Relaxed surfaces of TiN (F-43m)

Miller indices refer to the conventional cell with roughly a = 4.6 Å. A slab's termination, or an adsorbate's site, needn't be the most stable one. Unless it was free, the lattice is the bulk crystal's, which may come from another functional.

A (111) slab (6 N and 6 Ti atoms), relaxed in r2SCAN with the first 4 atoms held:
12
Lattice="3.2361 0 0 -1.6181 2.8026 0 0 0 28.572" pbc="T T F"
N 0 1.868 12.635
Ti 1.618 0.934 13.295
N 1.618 0.934 15.277
Ti 0 0 15.937
N 1.618 0.934 7.536
Ti 0 0 7.972
N 0 0 9.98
Ti 0 1.868 10.665
N 0 0 17.92
Ti 0 1.868 18.574
N 0 1.868 20.651
Ti 1.618 0.934 21.066

A (110) slab (10 N and 10 Ti atoms), relaxed in r2SCAN:
20
Lattice="3.2361 0 0 0 4.5766 0 0 0 29.2625" pbc="T T F"
N 1.618 1.138 7.339
Ti 0 0.202 7.555
N 0 3.4 8.917
Ti 1.618 2.208 8.979
N 1.618 1.114 10.617
Ti 0 4.556 10.559
Ti 1.618 2.284 12.21
N 0 3.417 12.202
N 1.618 1.139 13.828
Ti 0 4.569 13.815
Ti 1.618 2.281 15.447
N 0 3.427 15.434
N 1.618 1.129 17.061
Ti 0 4.573 17.053
N 0 3.402 18.646
Ti 1.618 2.268 18.704
N 1.618 1.112 20.346
Ti 0 4.497 20.284
Ti 1.618 2.491 21.708
N 0 3.426 21.924

A (331) slab (15 N and 15 Ti atoms), relaxed in r2SCAN with the first 12 atoms held:
30
Lattice="3.2361 0 0 1.6181 7.0529 0 0 0 29.6616" pbc="T T F"
Ti 1.618 3.341 11.812
N 0 0 12.6
Ti 3.236 5.939 12.862
N 1.618 2.598 13.65
Ti 3.236 1.485 13.912
N 3.236 5.197 14.7
Ti 1.618 4.083 14.962
N 3.236 0.742 15.749
Ti 3.236 6.682 16.012
N 1.618 3.341 16.799
Ti 3.236 2.227 17.062
N 3.236 5.939 17.849
N 1.619 1.117 7.378
Ti 3.237 0.255 7.762
N 3.237 3.687 8.514
Ti 1.619 2.611 8.642
N 1.619 6.264 9.408
Ti 3.237 5.139 9.71
N 1.619 1.851 10.518
Ti 3.236 0.751 10.722
N 3.237 4.459 11.555
Ti 1.618 4.837 18.126
N 3.236 1.482 18.889
Ti 1.618 0.358 19.168
N 1.618 4.071 19.98
Ti 3.236 2.897 20.233
Ti 1.618 5.647 21.062
N 3.236 6.678 21.157
Ti 1.619 1.305 22.138
N 3.237 2.247 22.086
